Relaxed surfaces of Zr8C3N4 (R-3m)

Miller indices refer to the conventional cell with roughly a = 6.6 Å, c = 16.1 Å. A slab's termination, or an adsorbate's site, needn't be the most stable one. Unless it was free, the lattice is the bulk crystal's, which may come from another functional.

A (01-12) slab (6 C, 8 N and 16 Zr atoms), relaxed in r2SCAN with the first 15 atoms held:
30
Lattice="6.5659 0 0 0 6.5678 0 0 0 22.0304" pbc="T T F"
Zr 0 0.004 6.295
C 1.628 1.648 6.282
C 4.938 1.648 6.282
N 1.621 4.935 6.299
N 4.945 4.935 6.299
Zr 3.283 0.009 6.414
Zr 0 3.281 6.434
Zr 3.283 3.286 6.404
C 3.283 0.004 8.634
Zr 1.688 1.688 8.632
Zr 4.878 1.688 8.632
N 0 3.288 8.634
N 3.283 3.288 8.634
Zr 1.688 4.887 8.637
Zr 4.878 4.887 8.637
Zr 0 3.312 10.922
Zr 3.283 3.305 10.887
Zr 0 6.563 10.933
Zr 3.283 6.555 10.917
N 1.642 1.648 10.991
N 4.923 1.648 10.991
C 1.641 4.929 10.973
C 4.925 4.929 10.973
Zr 1.582 1.59 13.134
Zr 4.984 1.59 13.134
N 0 0.014 13.215
Zr 1.583 4.991 13.167
Zr 4.982 4.991 13.167
N 3.283 0.022 13.311
C 0 3.278 13.324

A (01-12) slab (6 C, 8 N and 16 Zr atoms), relaxed in r2SCAN with the first 15 atoms held:
30
Lattice="6.5659 0 0 0 6.5678 0 0 0 22.0304" pbc="T T F"
N 3.283 0.018 6.205
C 0 3.274 6.189
N 0 0.008 6.267
Zr 1.588 4.985 6.35
Zr 4.977 4.985 6.35
Zr 1.587 1.59 6.384
Zr 4.979 1.59 6.384
Zr 0 0.001 8.511
N 1.641 1.647 8.574
N 4.924 1.647 8.574
Zr 0 3.305 8.562
Zr 3.283 3.292 8.637
C 1.641 4.931 8.574
C 4.924 4.931 8.574
Zr 3.283 6.556 8.586
C 3.283 0.004 10.942
Zr 1.675 1.67 10.858
Zr 4.891 1.67 10.858
N 3.283 3.288 10.924
Zr 1.678 4.899 10.861
Zr 4.888 4.899 10.861
N 0 3.287 10.966
Zr 3.283 0.006 13.123
Zr 0 3.273 13.107
Zr 3.283 3.28 13.12
C 1.628 1.641 13.236
C 4.938 1.641 13.236
N 1.622 4.928 13.221
N 4.944 4.928 13.221
Zr 0 6.565 13.245

A (01-12) slab with H added as an adsorbate (6 C, 1 H, 8 N and 16 Zr atoms), relaxed in r2SCAN with the first 15 atoms held:
31
Lattice="6.5659 0 0 0 6.5678 0 0 0 22.0304" pbc="T T F"
Zr 0 0.004 6.295
C 1.628 1.648 6.282
C 4.938 1.648 6.282
N 1.621 4.935 6.299
N 4.945 4.935 6.299
Zr 3.283 0.009 6.414
Zr 0 3.281 6.434
Zr 3.283 3.286 6.404
C 3.283 0.004 8.634
Zr 1.688 1.688 8.632
Zr 4.878 1.688 8.632
N 0 3.288 8.634
N 3.283 3.288 8.634
Zr 1.688 4.887 8.637
Zr 4.878 4.887 8.637
Zr 0 3.311 10.911
Zr 3.283 3.302 10.866
Zr 0 6.564 10.925
Zr 3.283 6.555 10.911
N 1.642 1.648 10.994
N 4.924 1.648 10.994
C 1.64 4.93 10.977
C 4.926 4.93 10.977
Zr 1.574 1.585 13.133
Zr 4.992 1.585 13.133
H 3.283 3.264 13.135
N 0 0.017 13.21
Zr 1.574 5.002 13.164
Zr 4.992 5.002 13.164
N 3.283 0.029 13.316
C 0 3.281 13.334
